Relaxed point defects in Mg3BeSe4 (I-42m)

Each is one defect in a periodic cell, named by the atoms that it adds and removes. Nearby atoms may have rearranged, and its site needn't be the most stable one. Unless it was free, the lattice is the bulk crystal's, which may come from another functional.

One interstitial Be atom (Be13Mg36Se48, charge +2), relaxed in r2SCAN+rVV10:
97
Lattice="-8.6257 -8.6257 -5.6921 8.6257 -8.6257 -5.6921 5.7505 -5.7505 11.3843" pbc="T T T"
Mg -0.044 -14.368 -8.539
Se 1.263 -15.977 -7.049
Se -1.302 -12.783 -6.993
Se 4.495 -12.934 -6.936
Mg -2.87 -14.37 -5.691
Mg 2.653 -14.371 -5.686
Be 5.751 -14.376 -5.69
Be -5.723 -11.496 -5.701
Be -0.016 -11.476 -5.677
Be 5.752 -11.404 -5.686
Se 1.335 -18.538 -4.401
Se -1.298 -15.951 -4.387
Se 4.493 -15.816 -4.442
Se 7.007 -12.937 -4.439
Se -4.438 -12.795 -4.375
Se -1.32 -10.155 -4.362
Se 4.448 -10.194 -4.369
Se -4.473 -7.107 -4.414
Se 1.327 -7.026 -4.378
Se 7.046 -7.046 -4.395
Se 1.263 -12.766 -4.326
Mg -2.88 -5.751 -3.047
Mg -5.774 -8.653 -2.868
Mg 0.049 -8.616 -2.891
Mg 2.933 -5.738 -2.87
Mg 2.833 -17.259 -2.802
Mg -0.035 -14.379 -2.827
Mg -2.869 -11.503 -2.846
Mg 2.863 -11.47 -2.82
Mg 8.669 -11.511 -2.793
Mg 5.763 -8.61 -2.846
Mg 5.753 -14.38 -2.641
Se 1.615 -4.155 -1.36
Se 4.21 -18.8 -1.335
Se 7.352 -15.725 -1.265
Se 1.584 -15.648 -1.316
Se -1.578 -13.058 -1.305
Se 4.163 -13.022 -1.275
Se 7.306 -9.964 -1.323
Se -4.186 -9.923 -1.319
Se 1.546 -9.892 -1.298
Se 4.191 -7.32 -1.316
Se -1.624 -7.19 -1.249
Mg 5.748 -22.988 0.001
Be 2.88 -20.105 -0.017
Mg 5.752 -17.27 0.046
Mg 0.007 -17.236 -0.003
Be -2.864 -14.377 0.005
Be 2.876 -14.363 0.033
Be 8.641 -14.394 0.044
Mg 0.003 -11.512 0.001
Be -2.879 -8.717 -0.001
Be 2.908 -8.628 0.008
Be 8.608 -8.639 -0.008
Mg 0.221 -5.752 -0.002
Mg 5.761 -11.496 0.052
Se 7.328 -18.859 1.336
Se 1.598 -18.796 1.293
Se -1.555 -15.668 1.315
Se 4.195 -15.67 1.327
Se 9.967 -15.705 1.345
Se 1.568 -13.062 1.328
Se 7.349 -13.073 1.329
Se -1.571 -9.919 1.315
Se 4.189 -9.928 1.329
Se 1.539 -1.608 1.3
Se 1.615 -7.346 1.361
Mg 2.881 -17.238 2.848
Mg 8.587 -17.24 2.815
Mg 0.003 -14.369 2.85
Mg -2.875 -11.512 2.833
Mg 8.652 -11.486 2.836
Mg 5.763 -8.624 2.848
Mg 5.777 -14.38 2.855
Mg 11.513 -14.364 2.859
Mg 2.891 -11.507 2.851
Mg 0.014 -8.644 2.86
Mg 2.921 -5.747 2.86
Se 7.087 -15.956 4.402
Se 1.307 -15.94 4.371
Se -1.319 -12.804 4.369
Se 4.474 -12.805 4.371
Se 10.212 -12.789 4.37
Se 1.311 -10.212 4.38
Se 7.085 -10.19 4.361
Se 4.47 -7.051 4.379
Se 1.315 -4.482 4.392
Mg 2.885 -14.376 5.646
Mg 8.647 -14.345 5.686
Be -0.007 -11.513 5.67
Be 5.779 -11.491 5.659
Mg 2.887 -8.616 5.654
Mg 2.89 -2.897 5.7
Se 4.477 -10.165 6.968
Se 4.449 -4.457 7.01
Mg 5.767 -8.611 8.519
Se 4.185 -7.333 10.071
